Crystal record: TaNiB4 (Cmmm)

This crystal was derived from ZrNiB4 (Cmmm; itself a constructed crystal) by replacing Zr by Ta.

The geometry is from PBEsol (our DFT code, 420 eV cutoff) under symmetry constraints. Values from the machine-learned potential PET-OMat-S follow a separate relaxation.

Computing times, on virtual CPUs of a shared AMD EPYC server
Method | k-points | One run
PBEsol (our DFT code) | 6×6×10 | 25 s on 1 CPU
r2SCAN (our DFT code) | 6×6×10 | 58 s on 1 CPU
TM (VASP) | 6×6×10 | not given
HSE06 (our DFT code) | 6×6×10 | 70 s on 4 CPUs
HISS (our DFT code) | 6×6×10 | 66 s on 4 CPUs
PET-OMat-S | n/a | under 1 s on 1 CPU
PBEsol+DMFT (w2dynamics) | 12×6×6 | not given
One run is the wall time to compute the 12-atom cell from scratch, at fixed geometry with those k-points, plus any analysis of its bands, orbitals and charges, which differs between methods. DMFT's k-points and times are for primitive cells, which can have fewer atoms, and one run covers its bands and all the iterations of its loop.

The properties listed below are for a state with no moment on Ni. The resistivity is only the part that phonons cause in a perfect, ordered crystal, by the Boltzmann equation with harmonic phonons and no thermal expansion. In tests, half of 74 compounds measured 1.1 to 2 times r2SCAN's value, or 1.2 to 2.1 times PBEsol's, in part from their defects. A quarter measured more, carbides often several times as much, and a few about a third less than was computed. Spin-orbit coupling is left out, and can matter with Ta: in tests with Ta, W, Re, Ir and Pt, leaving it out put the resistivity 4 to 36% low. With a mean free path under about 3 nm a real metal's resistivity begins to saturate. That is left out, and may be why PBEsol puts titanium's and vanadium's about 25% high. The mean over directions is the inverse of the mean conductivity, and is near a polycrystal's value.

Property | PBEsol | PET-OMat-S
Formation energy (eV/atom) | −0.319 | −0.261
Volume per atom (Å³) | 8.29 | 8.49
Resistivity from phonons at 300 K (mean over directions), in μΩ cm | 49.0 | n/a
Bulk modulus (GPa) | 286 | n/a

It has no band gap in PBEsol, and the states at the Fermi level are mainly Ta d, Ni d and B p. It has none in HSE06 or HISS either. Dynamical mean-field theory (PBEsol+DMFT in w2dynamics; U = 8.5 eV and J = 0.93 eV on Ni d) describes the paramagnet at 600 K. Such results depend on U and J. The paramagnet is a Fermi liquid. It has a mass enhancement of 1.1 and no large unscreened d moment.

At 0 K, PBEsol finds no imaginary vibration in a supercell of 192 atoms, though r2SCAN in our DFT code finds an imaginary vibration in a supercell of 192 atoms, which may only come from too few k-points.

data_TaNiB4
_symmetry_space_group_name_H-M 'Cmmm'
_symmetry_Int_Tables_number 65
_cell_length_a 7.057
_cell_length_b 8.989
_cell_length_c 3.138
_cell_angle_alpha 90
_cell_angle_beta 90
_cell_angle_gamma 90
loop_
_atom_site_label
_atom_site_fract_x
_atom_site_fract_y
_atom_site_fract_z
B1 0.1197 0 0.5
B2 0 0.4024 0.5
B3 0.2752 0.1604 0.5
Ni1 0.3173 0 0
Ta1 0 0.1943 0